Relaxed structures from a DFT study of Sb on N's site at the intrinsic stacking fault on (111) in BN (F-43m)

They can include metastable forms and reference structures, such as a clean host or a free molecule. Learned potentials proposed many of the starting structures, and made any amorphous part.

A guest at one site (B132N131Sb), relaxed in r2SCAN:
264
Lattice="7.6573 -4.4209 0 0 8.8419 0 0 0 22.9619" pbc="T T T"
N 3.829 -2.211 1.539
N 6.382 -2.211 1.54
N 0.001 0 1.539
N 2.553 0 1.539
N 5.106 0 1.539
N 1.277 2.21 1.539
N 3.83 2.21 1.54
N 6.383 2.21 1.539
N 0.001 4.42 1.539
N 2.554 4.42 1.539
N 5.106 4.421 1.539
N 1.277 6.631 1.54
B 5.105 -2.947 2.057
B 1.277 -0.737 2.057
B 3.829 -0.737 2.056
B 6.382 -0.737 2.057
B 0.001 1.473 2.057
B 2.554 1.473 2.057
B 5.107 1.474 2.057
B 1.277 3.683 2.056
B 3.83 3.684 2.057
B 6.383 3.684 2.056
B 0.001 5.894 2.057
B 2.554 5.894 2.057
N 5.105 -2.947 3.614
N 1.277 -0.738 3.614
N 3.829 -0.736 3.612
N 6.381 -0.736 3.614
N 0.001 1.474 3.614
N 2.554 1.474 3.614
N 5.107 1.474 3.614
N 1.277 3.682 3.612
N 3.831 3.685 3.614
N 6.383 3.685 3.612
N 0.001 5.893 3.614
N 2.553 5.893 3.614
B 6.381 -3.684 4.13
B 5.102 -1.472 4.13
B 1.277 0.737 4.131
B 3.831 0.737 4.13
B 6.382 0.737 4.134
B 0 2.948 4.13
B 2.555 2.948 4.13
B 5.11 2.949 4.13
B 1.277 5.153 4.13
B 3.83 5.157 4.134
B 0.001 7.367 4.13
B 2.553 7.367 4.13
N 6.379 -3.682 5.686
N 5.099 -1.47 5.686
N 7.655 -1.473 5.686
N 1.277 0.737 5.687
N 3.832 0.739 5.686
N 6.382 0.737 5.695
N 2.557 2.948 5.686
N 5.113 2.951 5.686
N 1.277 5.15 5.686
N 3.83 5.157 5.695
N 0.001 7.365 5.686
N 2.553 7.365 5.686
B 3.826 -2.21 6.211
B 6.371 -2.204 6.198
B 2.557 -0.002 6.201
B 5.104 0.002 6.211
B 1.277 2.214 6.201
B 3.841 2.216 6.198
B 6.385 2.211 6.211
B 0 4.417 6.211
B 2.554 4.417 6.211
B 5.108 4.423 6.211
B 7.655 4.419 6.201
B 1.277 6.619 6.198
N 6.361 -2.199 7.745
N 3.851 2.222 7.745
N 1.277 6.607 7.745
N 2.56 -0.004 7.752
N 5.103 0.004 7.776
N 7.656 -0.005 7.776
N 1.277 2.217 7.752
N 6.388 2.211 7.776
N 2.556 4.416 7.776
N 5.109 4.425 7.776
N 7.652 4.417 7.752
N 3.824 6.632 7.776
B 7.626 -2.929 8.243
B 2.586 1.492 8.243
B 1.277 8.067 8.243
B 5.099 -2.942 8.291
B 3.826 -0.735 8.295
B 6.373 -0.734 8.291
B 5.113 1.479 8.291
B 1.277 3.679 8.295
B 3.839 3.687 8.291
B 6.386 3.686 8.295
B 0.003 5.885 8.291
B 2.552 5.885 8.291
N 7.612 -2.921 9.764
N 2.6 1.5 9.764
N 1.277 8.051 9.764
N 5.096 -2.94 9.86
N 3.824 -0.734 9.872
N 6.37 -0.732 9.86
N 5.116 1.481 9.86
N 1.277 3.677 9.872
N 3.841 3.689 9.86
N 6.388 3.687 9.872
N 0.002 5.882 9.86
N 2.552 5.882 9.86
B 1.277 0.737 10.029
B 6.362 -3.672 10.381
B 5.097 -1.469 10.399
B 7.638 -1.463 10.381
B 3.85 0.749 10.381
B 6.382 0.737 10.392
B 2.574 2.958 10.381
B 5.115 2.952 10.399
B 1.277 5.147 10.399
B 3.83 5.157 10.392
B 0.002 7.344 10.381
B 2.553 7.344 10.381
N 5.092 -1.466 11.984
N 7.591 -1.394 11.991
Sb 1.277 0.737 11.965
N 6.382 0.737 11.978
N 3.932 0.755 11.991
N 7.623 2.849 11.991
N 2.621 3.026 11.991
N 5.12 2.955 11.984
N 1.277 5.141 11.984
N 3.83 5.157 11.978
N 6.28 5.176 11.991
N 2.588 7.27 11.991
B 3.838 -0.742 12.526
B 6.35 -0.694 12.514
B 7.637 1.424 12.514
B 5.159 1.48 12.514
B 1.277 3.693 12.526
B 3.862 3.727 12.514
B 6.374 3.679 12.525
B 2.575 5.845 12.514
B 5.053 5.901 12.514
B 7.37 -2.781 12.643
B 2.842 1.64 12.643
B 1.277 7.771 12.643
N 3.823 -0.733 14.108
N 6.368 -0.724 14.108
N 5.125 1.479 14.108
N 7.654 1.454 14.108
N 1.277 3.676 14.108
N 3.844 3.697 14.108
N 6.389 3.688 14.108
N 2.558 5.875 14.108
N 5.087 5.9 14.108
N 7.597 -2.912 14.181
N 2.615 1.509 14.181
N 1.277 8.034 14.181
B 5.098 -1.469 14.631
B 6.382 0.737 14.637
B 5.114 2.952 14.631
B 1.277 5.148 14.631
B 3.83 5.157 14.637
B 7.641 -1.455 14.66
B 1.277 0.737 14.653
B 3.855 0.742 14.66
B 7.651 2.923 14.66
B 2.571 2.966 14.66
B 6.357 5.163 14.66
B 2.561 7.344 14.66
N 5.106 -1.474 16.197
N 7.656 -1.461 16.211
N 1.277 0.737 16.2
N 3.842 0.732 16.211
N 6.382 0.737 16.201
N 5.106 2.947 16.197
N 7.648 2.939 16.211
N 2.556 2.96 16.211
N 1.277 5.158 16.197
N 3.83 5.157 16.201
N 6.37 5.153 16.211
N 2.563 7.359 16.211
B 3.834 -2.214 16.724
B 6.379 -2.209 16.721
B 2.56 -0.004 16.72
B 5.111 -0.003 16.724
B 1.277 2.218 16.72
B 3.833 2.212 16.721
B 6.377 2.207 16.724
B 0.001 4.426 16.724
B 2.554 4.426 16.724
B 5.101 4.418 16.724
B 7.652 4.417 16.72
B 1.277 6.627 16.721
N 3.833 -2.212 18.28
N 6.382 -2.21 18.278
N 0 -0.001 18.277
N 2.554 -0.001 18.277
N 5.108 -0.002 18.28
N 1.277 2.211 18.277
N 3.83 2.211 18.278
N 6.379 2.209 18.28
N 0.001 4.424 18.28
N 2.553 4.424 18.28
N 5.103 4.419 18.28
N 1.277 6.63 18.278
B 5.106 -2.948 18.798
B 1.277 -0.738 18.794
B 3.832 -0.738 18.796
B 6.383 -0.737 18.797
B 0.001 1.474 18.794
B 2.554 1.474 18.794
B 5.106 1.472 18.798
B 1.277 3.686 18.796
B 3.829 3.684 18.797
B 6.38 3.683 18.796
B 0 5.895 18.798
B 2.554 5.895 18.798
N 5.106 -2.948 20.354
N 1.277 -0.737 20.352
N 3.83 -0.737 20.353
N 6.383 -0.737 20.354
N 0.001 1.473 20.352
N 2.553 1.473 20.352
N 5.105 1.473 20.354
N 1.277 3.684 20.353
N 3.829 3.684 20.354
N 6.382 3.684 20.353
N 0.001 5.895 20.354
N 2.554 5.895 20.354
B 6.382 -3.684 20.87
B 2.553 -1.474 20.87
B 5.106 -1.474 20.871
B 1.277 0.737 20.869
B 3.83 0.736 20.87
B 6.382 0.737 20.871
B 0.001 2.947 20.87
B 2.553 2.947 20.87
B 5.106 2.947 20.871
B 1.277 5.158 20.871
B 3.83 5.157 20.871
B 0.001 7.368 20.87
N 6.382 -3.684 22.427
N 2.553 -1.474 22.427
N 5.106 -1.474 22.427
N 1.277 0.737 22.426
N 3.829 0.737 22.427
N 6.382 0.737 22.427
N 0.001 2.947 22.427
N 2.553 2.947 22.427
N 5.106 2.947 22.427
N 1.277 5.157 22.427
N 3.83 5.157 22.427
N 0.001 7.368 22.427
B 3.83 -2.211 22.945
B 6.382 -2.211 22.945
B 0.001 0 22.944
B 2.553 0 22.944
B 5.106 0 22.945
B 1.277 2.21 22.944
B 3.83 2.21 22.945
B 6.382 2.21 22.945
B 0.001 4.42 22.945
B 2.554 4.42 22.945
B 5.106 4.421 22.945
B 1.277 6.631 22.945

A guest at one site (B132N131Sb), relaxed in r2SCAN:
264
Lattice="7.6573 -4.4209 0 0 8.8419 0 0 0 22.9619" pbc="T T T"
N 3.829 -2.211 1.549
N 6.382 -2.211 1.549
N 0.001 -0.001 1.549
N 2.553 0 1.55
N 5.105 -0.001 1.549
N 1.277 2.21 1.55
N 3.829 2.21 1.55
N 6.382 2.21 1.549
N 0.001 4.42 1.549
N 2.553 4.42 1.549
N 5.105 4.42 1.549
N 1.277 6.631 1.549
B 5.105 -2.948 2.067
B 1.277 -0.737 2.067
B 3.829 -0.737 2.067
B 6.382 -0.737 2.066
B 0.001 1.473 2.067
B 2.553 1.473 2.067
B 5.105 1.473 2.067
B 1.277 3.683 2.067
B 3.829 3.683 2.067
B 6.382 3.684 2.066
B 0.001 5.894 2.067
B 2.553 5.894 2.066
N 5.105 -2.948 3.623
N 1.277 -0.738 3.623
N 3.829 -0.738 3.623
N 6.381 -0.737 3.623
N 0.001 1.473 3.623
N 2.553 1.473 3.624
N 5.105 1.473 3.623
N 1.277 3.683 3.623
N 3.829 3.683 3.623
N 6.382 3.684 3.623
N 0.001 5.894 3.623
N 2.553 5.893 3.623
B 6.382 -3.684 4.14
B 5.105 -1.474 4.14
B 1.277 0.736 4.141
B 3.829 0.736 4.141
B 6.381 0.736 4.14
B 0 2.947 4.14
B 2.553 2.947 4.141
B 5.106 2.947 4.14
B 1.277 5.157 4.14
B 3.829 5.157 4.14
B 0.001 7.368 4.14
B 2.553 7.367 4.14
N 6.382 -3.684 5.697
N 5.105 -1.474 5.697
N 7.656 -1.473 5.697
N 1.276 0.736 5.698
N 3.83 0.736 5.698
N 6.381 0.737 5.697
N 2.553 2.947 5.698
N 5.107 2.947 5.697
N 1.276 5.156 5.697
N 3.83 5.156 5.697
N 0.001 7.368 5.697
N 2.553 7.366 5.697
B 6.38 -2.21 6.214
B 0 -0.001 6.215
B 2.553 -0.002 6.214
B 5.106 -0.001 6.215
B 7.656 0 6.214
B 1.275 2.211 6.214
B 3.831 2.211 6.214
B 6.383 2.211 6.214
B 2.553 4.42 6.215
B 5.107 4.421 6.214
B 1.277 6.629 6.214
B 3.829 6.629 6.214
N 6.378 -2.209 7.771
N 2.553 -0.005 7.769
N 5.106 -0.001 7.773
N 7.654 0.001 7.771
N 1.273 2.212 7.769
N 3.833 2.212 7.769
N 6.385 2.212 7.771
N 2.553 4.421 7.773
N 5.109 4.422 7.771
N 1.277 6.627 7.771
N 3.829 6.627 7.771
N 0 8.841 7.773
B 5.105 -2.948 8.292
B 7.651 -2.944 8.285
B 3.829 -0.745 8.285
B 6.381 -0.737 8.293
B 2.553 1.473 8.281
B 5.112 1.477 8.285
B 1.27 3.687 8.285
B 3.836 3.687 8.285
B 6.383 3.684 8.293
B 0.001 5.894 8.292
B 2.553 5.893 8.293
B 1.277 8.097 8.285
N 7.644 -2.945 9.838
N 3.834 -0.751 9.838
N 2.553 1.473 9.825
N 5.119 1.476 9.838
N 1.268 3.694 9.838
N 3.838 3.694 9.838
N 1.272 8.091 9.838
N 5.105 -2.948 9.856
N 6.383 -0.739 9.858
N 6.38 3.682 9.858
N 0.001 5.894 9.856
N 2.553 5.896 9.858
B 1.244 0.717 10.33
B 3.862 0.717 10.33
B 2.553 2.984 10.33
B 2.553 -1.473 10.379
B 5.111 -1.479 10.38
B 6.389 0.734 10.38
B 0.002 2.946 10.379
B 5.104 2.946 10.379
B 7.653 2.942 10.38
B 1.275 5.164 10.38
B 3.831 5.164 10.38
B 6.375 5.155 10.38
N 1.231 0.71 11.866
N 3.875 0.71 11.866
N 2.553 2.999 11.866
N 2.553 -1.47 11.969
N 5.115 -1.481 11.961
N 6.393 0.732 11.961
N 0.005 2.944 11.969
N 5.101 2.944 11.969
N 7.648 2.939 11.961
N 1.275 5.169 11.961
N 3.831 5.169 11.961
N 6.371 5.153 11.961
B 2.553 1.473 12.146
B 7.639 -2.96 12.484
B 5.105 -2.948 12.498
B 3.849 -0.748 12.484
B 6.389 -0.742 12.5
B 5.124 1.461 12.484
B 1.278 3.706 12.484
B 3.828 3.706 12.484
B 6.374 3.679 12.5
B 0.001 5.894 12.498
B 2.553 5.903 12.5
B 1.257 8.094 12.484
N 7.556 -2.967 14.091
N 5.105 -2.948 14.086
N 3.897 -0.816 14.091
N 6.396 -0.745 14.084
Sb 2.553 1.473 14.08
N 5.208 1.454 14.091
N 6.368 3.676 14.084
N 1.242 3.782 14.091
N 3.864 3.782 14.091
N 0.001 5.894 14.086
N 2.553 5.91 14.084
N 1.209 8.025 14.091
B 5.139 -1.514 14.614
B 7.65 -1.47 14.618
B 6.433 0.727 14.614
B 7.625 2.907 14.614
B 5.114 2.951 14.618
B 6.33 5.148 14.614
B 1.259 5.206 14.614
B 3.847 5.206 14.614
B 2.553 7.358 14.618
B 0.988 0.569 14.743
B 4.118 0.57 14.743
B 2.553 3.28 14.743
N 2.553 -1.471 16.186
N 5.121 -1.485 16.197
N 6.399 0.728 16.197
N 0.004 2.945 16.186
N 5.102 2.945 16.186
N 7.642 2.936 16.197
N 6.365 5.149 16.197
N 1.276 5.176 16.197
N 3.83 5.176 16.197
N 1.214 0.7 16.272
N 3.892 0.7 16.272
N 2.553 3.019 16.272
B 3.837 -2.206 16.715
B 6.383 -2.22 16.715
B 2.553 -0.016 16.734
B 1.263 2.218 16.734
B 3.843 2.218 16.734
B 6.381 2.201 16.715
B 0.009 4.424 16.715
B 5.097 4.424 16.715
B 1.269 6.636 16.715
B 5.139 -0.02 16.764
B 7.624 4.401 16.764
B 2.553 4.459 16.764
N 3.831 -2.205 18.281
N 6.386 -2.215 18.281
N 2.553 -0.004 18.288
N 5.126 -0.013 18.308
N 1.274 2.212 18.288
N 3.832 2.212 18.288
N 6.377 2.205 18.281
N 0.006 4.419 18.281
N 2.553 4.444 18.308
N 5.1 4.419 18.281
N 7.637 4.408 18.308
N 1.275 6.637 18.281
B 7.653 -2.952 18.808
B 5.105 -2.948 18.798
B 3.835 -0.74 18.808
B 6.392 -0.744 18.812
B 2.553 1.473 18.801
B 5.11 1.469 18.808
B 1.278 3.689 18.808
B 3.828 3.689 18.808
B 6.371 3.677 18.812
B 0.001 5.894 18.798
B 2.553 5.906 18.812
B 1.271 8.102 18.808
N 5.105 -2.948 20.359
N 3.83 -0.738 20.364
N 6.388 -0.741 20.366
N 0 1.472 20.364
N 2.553 1.473 20.36
N 5.106 1.472 20.364
N 1.277 3.685 20.364
N 3.829 3.685 20.364
N 6.375 3.68 20.366
N 0.001 5.894 20.359
N 2.553 5.901 20.366
N 1.276 8.104 20.364
B 2.553 -1.472 20.884
B 5.107 -1.475 20.88
B 1.276 0.736 20.88
B 3.83 0.736 20.88
B 6.383 0.735 20.88
B 0.002 2.946 20.884
B 2.553 2.947 20.88
B 5.104 2.946 20.884
B 7.656 2.946 20.88
B 1.277 5.159 20.88
B 3.829 5.159 20.88
B 6.38 5.156 20.88
N 2.553 -1.473 22.439
N 5.106 -1.475 22.437
N 1.277 0.736 22.437
N 3.829 0.736 22.437
N 6.382 0.736 22.437
N 0.002 2.946 22.439
N 2.553 2.946 22.437
N 5.104 2.946 22.439
N 1.277 5.158 22.437
N 3.829 5.158 22.437
N 6.381 5.157 22.437
N 0 7.367 22.437
B 3.829 -2.211 22.955
B 6.382 -2.211 22.955
B 0 -0.001 22.954
B 2.553 0 22.955
B 5.106 -0.001 22.954
B 1.277 2.21 22.955
B 3.829 2.21 22.955
B 6.381 2.209 22.955
B 0.001 4.42 22.955
B 2.553 4.421 22.954
B 5.105 4.42 22.955
B 1.277 6.631 22.955

A guest at one site (B132N131Sb), relaxed in r2SCAN:
264
Lattice="7.6573 -4.4209 0 0 8.8419 0 0 0 22.9619" pbc="T T T"
N 6.38 -2.21 1.53
N 0.001 0.001 1.528
N 2.553 -0.001 1.53
N 5.104 0.001 1.528
N 7.656 0.001 1.53
N 1.276 2.211 1.53
N 3.829 2.211 1.53
N 6.383 2.211 1.53
N 2.553 4.42 1.528
N 5.106 4.422 1.53
N 1.277 6.63 1.53
N 3.829 6.63 1.53
B 5.105 -2.947 2.049
B 3.829 -0.738 2.046
B 6.378 -0.735 2.046
B -0.001 1.474 2.046
B 2.553 1.474 2.048
B 5.106 1.474 2.046
B 1.275 3.685 2.046
B 3.83 3.685 2.046
B 6.385 3.686 2.046
B 0 5.895 2.049
B 2.553 5.891 2.046
B 1.277 8.104 2.046
N 5.105 -2.947 3.61
N 7.655 -2.946 3.602
N 3.829 -0.74 3.602
N 6.375 -0.733 3.602
N 2.553 1.474 3.604
N 5.108 1.475 3.602
N 1.274 3.685 3.602
N 3.832 3.685 3.602
N 6.388 3.688 3.602
N 0 5.895 3.61
N 2.553 5.887 3.602
N 1.277 8.102 3.602
B 6.383 -3.682 4.126
B 5.103 -1.473 4.126
B 7.647 -1.468 4.114
B 1.273 0.735 4.119
B 3.832 0.735 4.119
B 6.38 0.739 4.126
B 2.553 2.951 4.119
B 5.116 2.953 4.114
B 1.276 5.155 4.126
B 3.83 5.155 4.126
B 0.003 7.369 4.126
B 2.553 7.356 4.114
N 6.383 -3.681 5.691
N 5.101 -1.474 5.691
N 7.637 -1.462 5.661
N 1.27 0.733 5.67
N 3.836 0.733 5.67
N 6.38 0.74 5.691
N 2.553 2.955 5.67
N 5.125 2.959 5.661
N 1.274 5.154 5.691
N 3.831 5.154 5.691
N 2.553 7.345 5.661
N 0.004 7.368 5.691
B 6.375 -2.206 6.206
B 0.001 0 6.209
B 2.553 -0.038 6.162
B 5.105 0 6.209
B 7.651 0.003 6.206
B 1.244 2.23 6.162
B 3.862 2.23 6.162
B 6.388 2.215 6.206
B 2.553 4.42 6.209
B 5.112 4.424 6.206
B 1.277 6.624 6.206
B 3.829 6.624 6.206
N 2.553 -0.055 7.684
N 1.229 2.238 7.684
N 3.877 2.238 7.684
N 6.374 -2.208 7.777
N 5.108 -0.002 7.783
N 7.652 0.005 7.777
N 6.389 2.213 7.777
N 2.553 4.424 7.783
N 5.111 4.426 7.777
N 7.655 4.419 7.783
N 1.275 6.624 7.777
N 3.831 6.624 7.777
B 2.553 1.474 7.944
B 7.636 -2.95 8.294
B 5.105 -2.947 8.304
B 3.843 -0.754 8.294
B 6.385 -0.739 8.311
B 5.127 1.471 8.294
B 1.268 3.704 8.294
B 3.837 3.704 8.294
B 6.378 3.682 8.311
B 0 5.895 8.304
B 2.553 5.899 8.311
B 1.263 8.088 8.294
N 7.555 -2.957 9.891
N 5.105 -2.947 9.877
N 3.889 -0.821 9.891
N 6.392 -0.743 9.883
Sb 2.553 1.474 9.872
N 5.208 1.464 9.891
N 6.371 3.678 9.883
N 1.234 3.778 9.891
N 3.872 3.778 9.891
N 0 5.895 9.877
N 2.553 5.906 9.883
N 1.217 8.021 9.891
B 5.133 -1.517 10.409
B 7.645 -1.466 10.426
B 6.433 0.734 10.409
B 7.63 2.904 10.409
B 5.118 2.955 10.426
B 1.253 5.203 10.409
B 3.852 5.203 10.409
B 6.33 5.155 10.409
B 2.553 7.353 10.426
B 0.986 0.569 10.538
B 4.119 0.569 10.538
B 2.553 3.282 10.538
N 2.553 -1.466 12.007
N 5.119 -1.487 12.005
N 6.4 0.732 12.005
N 0.007 2.944 12.007
N 5.099 2.944 12.007
N 7.644 2.934 12.005
N 1.272 5.176 12.005
N 3.834 5.176 12.005
N 6.363 5.153 12.005
N 1.214 0.7 12.077
N 3.892 0.7 12.077
N 2.553 3.02 12.077
B 5.105 -2.947 12.538
B 6.389 -0.741 12.533
B 6.374 3.68 12.533
B 0 5.895 12.538
B 2.553 5.903 12.533
B 7.633 -2.953 12.563
B 3.846 -0.756 12.563
B 2.553 1.474 12.556
B 5.13 1.468 12.563
B 1.269 3.708 12.563
B 3.837 3.708 12.563
B 1.259 8.086 12.563
N 5.105 -2.947 14.114
N 7.647 -2.942 14.126
N 3.83 -0.749 14.126
N 6.38 -0.736 14.111
N 2.553 1.474 14.114
N 5.116 1.479 14.126
N 1.267 3.691 14.126
N 3.839 3.691 14.126
N 6.383 3.685 14.111
N 0 5.895 14.114
N 2.553 5.893 14.111
N 1.276 8.093 14.126
B 5.107 -1.477 14.639
B 7.651 -1.47 14.642
B 1.272 0.734 14.638
B 3.834 0.734 14.638
B 6.385 0.737 14.639
B 7.656 2.944 14.639
B 2.553 2.953 14.638
B 5.112 2.951 14.642
B 1.274 5.161 14.639
B 3.831 5.161 14.639
B 6.378 5.158 14.639
B 2.553 7.361 14.642
N 5.107 -1.475 16.195
N 7.656 -1.473 16.197
N 1.276 0.736 16.193
N 3.83 0.736 16.193
N 6.383 0.736 16.195
N 2.553 2.948 16.193
N 5.107 2.948 16.197
N 7.656 2.946 16.195
N 1.277 5.16 16.195
N 3.829 5.16 16.195
N 6.38 5.157 16.195
N 2.553 7.366 16.197
B 3.83 -2.211 16.714
B 6.381 -2.211 16.714
B 2.553 -0.001 16.711
B 5.107 -0.001 16.712
B 1.276 2.211 16.711
B 3.83 2.211 16.711
B 6.382 2.21 16.714
B 0.001 4.421 16.714
B 2.553 4.423 16.712
B 5.105 4.421 16.714
B 7.656 4.42 16.712
B 1.276 6.631 16.714
N 3.829 -2.21 18.27
N 6.381 -2.211 18.27
N 0 0 18.269
N 2.553 0 18.268
N 5.105 0 18.269
N 1.277 2.21 18.268
N 3.829 2.21 18.268
N 6.381 2.21 18.27
N 0.001 4.421 18.27
N 2.553 4.421 18.269
N 5.105 4.421 18.27
N 1.276 6.632 18.27
B 5.105 -2.947 18.788
B 1.276 -0.737 18.786
B 3.829 -0.737 18.786
B 6.381 -0.737 18.787
B 0 1.474 18.786
B 2.553 1.474 18.786
B 5.105 1.474 18.786
B 1.277 3.684 18.786
B 3.829 3.684 18.786
B 6.381 3.684 18.787
B 0 5.895 18.788
B 2.553 5.895 18.787
N 5.105 -2.947 20.344
N 1.277 -0.737 20.343
N 3.829 -0.737 20.343
N 6.381 -0.737 20.344
N 0 1.474 20.343
N 2.553 1.474 20.343
N 5.105 1.474 20.343
N 1.277 3.684 20.343
N 3.829 3.684 20.343
N 6.381 3.684 20.344
N 0 5.895 20.344
N 2.553 5.894 20.344
B 6.381 -3.684 20.861
B 2.553 -1.474 20.861
B 5.105 -1.474 20.861
B 1.277 0.737 20.86
B 3.829 0.737 20.86
B 6.381 0.737 20.861
B 0 2.947 20.861
B 2.553 2.947 20.86
B 5.105 2.947 20.861
B 1.276 5.158 20.861
B 3.829 5.158 20.861
B 0 7.368 20.861
N 6.382 -3.684 22.417
N 2.553 -1.474 22.418
N 5.105 -1.474 22.417
N 1.277 0.737 22.417
N 3.829 0.737 22.417
N 6.381 0.737 22.417
N 0 2.947 22.418
N 2.553 2.947 22.417
N 5.105 2.947 22.418
N 1.276 5.157 22.417
N 3.829 5.157 22.417
N 0.001 7.368 22.417
B 3.829 -2.211 22.935
B 6.381 -2.21 22.935
B 0.001 0 22.934
B 2.553 0 22.935
B 5.104 0 22.934
B 1.276 2.21 22.935
B 3.829 2.21 22.935
B 6.382 2.211 22.935
B 0 4.421 22.935
B 2.553 4.42 22.934
B 5.106 4.421 22.935
B 1.276 6.631 22.935
